Relaxed structures: P63/mmc Na3As(0001) on Fm-3m Xe(111)

3 cells of Na3As(0001) on 4 of Xe(111), with [01-10] along [10-1]; the film is strained by −0.3% and −0.3% in the plane and +0.0% along its normal. The learned potential PET-MAD placed the film on the substrate, for up to three pairs of terminations. DFT then relaxed up to 6 Å on each side of the interface, with the rest of the substrate held and the rest of the film rigid, and the same atoms of each slab alone.

The interface (15 As, 45 Na and 24 Xe atoms), relaxed in r2SCAN+rVV10:
84
Lattice="8.6563 0 0 -4.3282 7.4966 0 0 0 56" pbc="T T F"
Xe 2.156 1.24 7.198
Xe 6.484 1.24 7.198
Xe -0.009 4.989 7.198
Xe 4.32 4.989 7.198
Xe -0.012 2.498 10.811
Xe 4.316 2.498 10.811
Xe -2.176 6.246 10.811
Xe 2.152 6.246 10.811
Xe 0 0 14.422
Xe 4.328 0 14.422
Xe -2.164 3.748 14.422
Xe 2.164 3.748 14.422
Xe 2.164 1.249 17.956
Xe 6.492 1.249 17.956
Xe 0 4.998 17.956
Xe 4.328 4.998 17.956
Xe 0.008 2.448 21.503
Xe 4.337 2.472 21.466
Xe -2.162 6.222 21.495
Xe 2.186 6.223 21.501
Xe 0.018 7.486 24.947
Xe -2.149 3.723 24.959
Xe 2.166 3.718 24.951
Xe 4.347 7.458 25.195
Na 7.319 2.314 28.073
Na 3.004 4.979 28.076
Na -1.475 7.406 28.077
As 1.505 2.401 29.43
As -2.822 4.907 29.43
Na 0.065 4.903 29.427
As 1.511 7.401 29.429
Na 4.394 2.404 29.454
Na -4.264 7.402 29.667
Na -1.403 2.463 31.019
Na 2.908 4.848 31.02
Na -1.317 7.391 31.021
Na 1.496 2.379 32.432
Na -2.84 4.923 32.432
Na 1.533 7.406 32.431
As -1.382 2.4 33.962
Na 4.389 2.4 33.962
Na 0.061 4.899 33.962
As 2.946 4.899 33.962
Na -4.267 7.398 33.962
As -1.382 7.398 33.962
Na 1.504 2.4 35.472
Na -2.825 4.899 35.472
Na 1.504 7.398 35.472
Na -1.382 2.4 36.917
Na 2.946 4.899 36.917
Na -1.382 7.398 36.917
As 1.504 2.4 38.428
Na 4.389 2.4 38.428
As -2.825 4.899 38.428
Na 0.061 4.899 38.428
Na -4.267 7.398 38.428
As 1.504 7.398 38.428
Na -1.382 2.4 39.938
Na 2.946 4.899 39.938
Na -1.382 7.398 39.938
Na 1.504 2.4 41.383
Na -2.825 4.899 41.383
Na 1.504 7.398 41.383
As -1.382 2.4 42.894
Na 4.389 2.4 42.894
Na 0.061 4.899 42.894
As 2.946 4.899 42.894
Na -4.267 7.398 42.894
As -1.382 7.398 42.894
Na 1.491 2.398 44.411
Na 5.819 4.897 44.411
Na 1.491 7.396 44.411
Na 7.268 2.394 45.831
Na 2.94 4.893 45.831
Na -1.389 7.392 45.831
Na 4.39 2.397 47.315
Na 0.062 4.896 47.315
Na -4.266 7.394 47.315
As 1.506 2.397 47.396
As -2.822 4.896 47.396
As 1.506 7.395 47.396
Na -1.38 2.399 48.828
Na 2.948 4.898 48.828
Na -1.38 7.397 48.828

The strained slab of P63/mmc Na3As(0001) alone (15 As and 45 Na atoms), relaxed in r2SCAN+rVV10:
60
Lattice="8.6563 0 0 -4.3282 7.4966 0 0 0 34.56" pbc="T T F"
Na -1.172 2.041 6.885
Na 3.181 5.282 6.883
Na -1.785 7.413 6.891
Na 4.392 2.406 8.144
Na 0.075 4.909 8.094
As 1.488 2.374 8.347
As -2.829 4.938 8.343
As 1.546 7.402 8.341
Na -4.261 7.406 8.96
Na -1.451 2.596 9.845
Na 2.834 4.74 9.848
Na -1.184 7.38 9.852
Na 1.483 2.345 11.314
Na 5.793 4.954 11.31
Na 1.569 7.416 11.304
As -1.385 2.406 12.811
Na 4.386 2.406 12.811
Na 0.058 4.905 12.811
As 2.943 4.905 12.811
Na -4.27 7.404 12.811
As -1.385 7.404 12.811
Na 1.501 2.406 14.321
Na -2.828 4.905 14.321
Na 1.501 7.404 14.321
Na -1.385 2.406 15.766
Na 2.943 4.905 15.766
Na -1.385 7.404 15.766
As 1.501 2.406 17.277
Na 4.386 2.406 17.277
As -2.828 4.905 17.277
Na 0.058 4.905 17.277
Na -4.27 7.404 17.277
As 1.501 7.404 17.277
Na -1.385 2.406 18.787
Na 2.943 4.905 18.787
Na -1.385 7.404 18.787
Na 1.501 2.406 20.232
Na -2.828 4.905 20.232
Na 1.501 7.404 20.232
As -1.385 2.406 21.743
Na 4.386 2.406 21.743
Na 0.058 4.905 21.743
As 2.943 4.905 21.743
Na -4.27 7.404 21.743
As -1.385 7.404 21.743
Na 1.488 2.404 23.26
Na 5.816 4.903 23.26
Na 1.488 7.402 23.26
Na 7.265 2.4 24.68
Na 2.936 4.899 24.68
Na -1.392 7.398 24.68
As 1.503 2.403 26.245
Na 4.387 2.403 26.164
As -2.826 4.902 26.245
Na 0.059 4.901 26.164
Na -4.269 7.4 26.164
As 1.503 7.401 26.245
Na -1.383 2.405 27.677
Na 2.945 4.904 27.677
Na -1.383 7.403 27.677
